Crystal record: La2CoPtGe4 (Amm2)

The starting structure is a guess, made by putting other elements into another crystal's structure, and relaxing or resizing it with learned potentials.

How was it computed?
Structure relaxed by r2SCAN in our DFT code. Also run on that structure: the hybrid HSE06 (our DFT code). Relaxed separately: PBEsol (our DFT code).

Computing times, on virtual CPUs of a shared AMD EPYC server
Method | k-points | One run
r2SCAN (our DFT code) | 9×9×9 | 1.8 min on 2 CPUs
r2SCAN (VASP) | 9×9×9 | not given
PBEsol (our DFT code) | 9×9×9 | 1.9 min on 1 CPU
r2SCAN (our DFT code, second run) | 9×9×9 | 2.1 min on 1 CPU
HSE06 (our DFT code) | 9×9×9 | 85 s on 16 CPUs
HISS (our DFT code) | 9×9×9 | 82 s on 16 CPUs
PBEsol+DMFT (w2dynamics) | 8×8×8 | not given
One run is the wall time to compute the 8-atom cell from scratch, at fixed geometry with those k-points, plus any analysis of its bands, orbitals and charges, which differs between methods. DMFT's k-points and times are for primitive cells, which can have fewer atoms, and one run covers its bands and all the iterations of its loop.

The properties listed below are for a state with no moment on Co. HSE06 tends to make a metal's bands too wide and its moments too large, so a GGA is often nearer to measurement. The density of states is a broadened average over interpolated bands, and can be 20% or more from the value at the Fermi level itself.

Where are the atoms?
data_La2CoPtGe4
_symmetry_space_group_name_H-M 'Amm2'
_symmetry_Int_Tables_number 38
_cell_length_a 4.338
_cell_length_b 4.359
_cell_length_c 17.055
_cell_angle_alpha 90
_cell_angle_beta 90
_cell_angle_gamma 90
loop_
_atom_site_label
_atom_site_fract_x
_atom_site_fract_y
_atom_site_fract_z
Co1 0 0 0.7924
Ge1 0 0 0.3527
Ge2 0 0 0.6567
Ge3 0.5 0 0.5734
Ge4 0.5 0 0.8518
La1 0 0 0.0012
La2 0.5 0 0.2174
Pt1 0.5 0 0.4291

What is known of its stability?
At 0 K, PBEsol finds no imaginary vibration at the zone centre.

What does the calculation predict?
Property | Method and value
Formation energy (eV/atom) | r2SCAN gives −0.836, PBEsol gives −0.858
Volume per atom (Å³) | r2SCAN gives 20.15, PBEsol gives 19.62
Bulk modulus (GPa) | PBEsol gives 110
Density of states at E_F (states/eV per atom) | r2SCAN gives 0.47, HSE06 gives 0.37, PBEsol gives 0.49
Shear modulus (GPa) | PBEsol gives 52
Debye temperature from elasticity (K) | PBEsol gives 300

It has no band gap in r2SCAN. It has none in HSE06 or HISS either. The machine-learned potential SevenNet-0 disagrees on the shear modulus, giving 22 GPa. Dynamical mean-field theory (PBEsol+DMFT in w2dynamics; U = 7.3 eV and J = 0.88 eV on Co d; no 4f states) describes the paramagnet at 600 K. Such results depend on U and J. The paramagnet is a Fermi liquid. It has a mass enhancement of 1.1 and no large unscreened d moment.